Relaxed point defects in B2Si3Be3As8 (P-4)

Each is one defect in a periodic cell, named by the atoms that it adds and removes. Nearby atoms may have rearranged, and its site needn't be the most stable one. Unless it was free, the lattice is the bulk crystal's, which may come from another functional.

One interstitial H atom (As32B8Be12HSi12, charge +1), loosely relaxed in r2SCAN+rVV10:
65
Lattice="10.3272 0 0 0 10.3272 0 0 0 10.4443" pbc="T T T"
As 1.286 1.334 1.117
As 6.398 1.336 1.145
As 3.949 3.809 1.13
As 9.073 3.808 1.109
As 6.413 6.507 1.143
As 3.936 8.962 1.122
As 9.108 8.957 1.125
As 1.247 6.498 1.15
Be 0.068 2.714 2.434
Be 5.157 2.573 2.501
Si 2.604 5.15 2.502
Si 7.767 5.167 2.503
Be 5.141 7.723 2.494
Be 10.32 7.731 2.501
Si 7.705 10.25 2.472
Si 2.62 10.312 2.511
H 10.125 1.303 2.822
As 6.466 3.762 3.823
As 1.315 8.898 3.829
As 8.965 1.265 3.949
As 3.878 1.396 3.872
As 1.324 3.754 3.872
As 3.868 6.548 3.869
As 9.035 6.562 3.869
As 6.446 8.876 3.851
Be 2.588 2.568 5.236
Be 7.746 2.683 5.23
Si 5.173 5.144 5.205
Si 0.015 5.163 5.206
Be 7.741 7.735 5.232
Be 2.594 7.753 5.224
Si 5.175 10.302 5.197
Si 0.048 10.228 5.269
As 6.609 1.265 6.52
As 1.415 1.265 6.566
As 3.775 3.865 6.574
As 8.952 3.898 6.591
As 1.427 6.439 6.551
As 6.576 6.424 6.558
As 3.779 9.038 6.579
As 8.931 8.998 6.606
Si 0.014 2.562 7.908
Si 5.195 2.562 7.885
Be 2.591 5.167 7.934
Si 0.024 7.704 7.921
Si 5.181 7.725 7.9
Be 2.586 10.321 7.944
Be 7.749 10.326 7.937
Be 7.74 5.166 7.951
As 3.839 1.227 9.268
As 8.988 1.229 9.277
As 1.359 3.914 9.27
As 6.518 3.9 9.278
As 3.83 6.396 9.278
As 8.99 6.388 9.286
As 1.36 9.064 9.281
As 6.522 9.068 9.273
B 2.615 2.607 10.412
B 7.742 2.558 10.427
B 0.008 5.158 10.431
B 5.174 5.164 10.429
B 2.588 7.731 10.434
B 7.752 7.736 10.428
B 0.001 10.321 10.426
B 5.169 10.315 10.425

One interstitial H atom (As32B8Be12HSi12, charge -1), relaxed in r2SCAN+rVV10:
65
Lattice="10.3272 0 0 0 10.3272 0 0 0 10.4443" pbc="T T T"
B 2.649 2.647 0.049
B 7.727 2.565 0.034
B 5.145 5.148 0.021
B 10.309 5.16 0.01
B 2.56 7.719 0.031
B 5.154 10.317 0.018
B 7.648 7.658 0.064
As 8.979 8.863 1.096
As 6.398 1.309 1.194
As 1.338 1.451 1.189
As 3.964 3.83 1.164
As 9.081 3.802 1.165
As 1.206 6.501 1.193
As 6.338 6.453 1.182
As 3.912 8.956 1.159
Be 5.15 2.563 2.53
Be 10.302 2.573 2.533
Si 2.576 5.149 2.529
Si 7.731 5.14 2.538
Be 5.123 7.726 2.544
Be 10.223 7.737 2.504
Si 7.752 10.207 2.487
Si 2.59 10.318 2.526
As 9.003 1.339 3.843
As 1.26 8.905 3.826
As 3.855 1.39 3.9
As 6.453 3.727 3.882
As 1.278 3.757 3.875
As 3.833 6.549 3.907
As 9.004 6.551 3.899
As 6.439 8.894 3.886
Be 7.741 2.545 5.232
Be 2.554 2.586 5.244
Si 5.146 5.13 5.231
Si 10.307 5.157 5.232
Be 2.54 7.766 5.236
Si 5.165 10.296 5.22
Si 10.312 10.299 5.208
Be 7.714 7.735 5.267
As 1.383 1.262 6.549
As 6.565 1.249 6.589
As 3.748 3.86 6.613
As 8.918 3.863 6.564
As 6.541 6.418 6.593
As 1.377 6.457 6.584
As 3.761 9.036 6.58
As 8.912 9.035 6.611
Si 5.172 2.553 7.933
Si 10.31 2.573 7.91
Si 5.135 7.717 7.933
Be 2.591 10.31 7.933
Be 7.731 5.14 7.954
Be 2.548 5.175 7.959
Si 10.3 7.732 7.962
Be 7.728 10.307 7.999
H 1.15 1.193 9.195
As 3.821 1.236 9.31
As 8.96 1.267 9.304
As 1.339 3.917 9.307
As 6.505 3.897 9.311
As 3.793 6.383 9.315
As 8.941 6.378 9.315
As 1.391 9.029 9.284
As 6.487 9.034 9.316
B 0.51 0.53 9.977

One interstitial H atom (As32B8Be12HSi12, atomic moments summing to 0.6 μB), relaxed in r2SCAN+rVV10:
65
Lattice="10.3272 0 0 0 10.3272 0 0 0 10.4443" pbc="T T T"
B 7.717 2.569 0.028
B 2.651 2.655 0.047
B 5.153 5.161 0.01
B 10.31 5.152 0.012
B 2.579 7.717 0.03
B 7.658 7.661 0.023
B 5.152 10.319 0.007
As 6.38 1.321 1.185
As 1.339 1.456 1.201
As 3.97 3.84 1.164
As 9.074 3.797 1.155
As 1.232 6.484 1.178
As 6.347 6.465 1.186
As 8.935 8.796 1.187
As 3.92 8.962 1.159
Be 5.146 2.571 2.532
Be 10.301 2.585 2.527
Si 2.581 5.141 2.538
Si 7.738 5.137 2.529
Be 5.122 7.728 2.539
Be 10.313 7.72 2.518
Si 2.596 10.321 2.524
Si 7.728 10.265 2.515
As 1.281 8.914 3.846
As 3.858 1.388 3.902
As 9.014 1.358 3.854
As 1.286 3.742 3.877
As 6.452 3.732 3.876
As 3.835 6.547 3.907
As 8.988 6.569 3.887
As 6.429 8.894 3.883
Be 7.748 2.568 5.227
Si 5.149 5.131 5.225
Si 10.325 5.164 5.207
Be 2.547 7.755 5.245
Si 5.168 10.313 5.231
Si 10.309 10.3 5.212
Be 2.563 2.581 5.25
Be 7.712 7.748 5.262
As 1.381 1.253 6.559
As 6.579 1.263 6.584
As 3.746 3.865 6.613
As 8.924 3.879 6.56
As 1.37 6.449 6.588
As 6.543 6.414 6.585
As 3.754 9.041 6.571
As 8.911 9.034 6.611
Si 5.161 2.544 7.921
Si 10.303 2.561 7.905
Be 7.724 5.134 7.946
Si 5.133 7.72 7.909
Be 2.583 10.303 7.942
Be 2.546 5.168 7.954
Si 10.298 7.732 7.958
Be 7.721 10.305 7.984
H 1.132 1.177 9.213
As 3.808 1.238 9.316
As 8.936 1.251 9.319
As 1.328 3.906 9.304
As 6.487 3.894 9.304
As 3.8 6.38 9.304
As 8.947 6.363 9.304
As 1.379 9.017 9.307
As 6.473 9.034 9.301
B 0.501 0.516 10.002
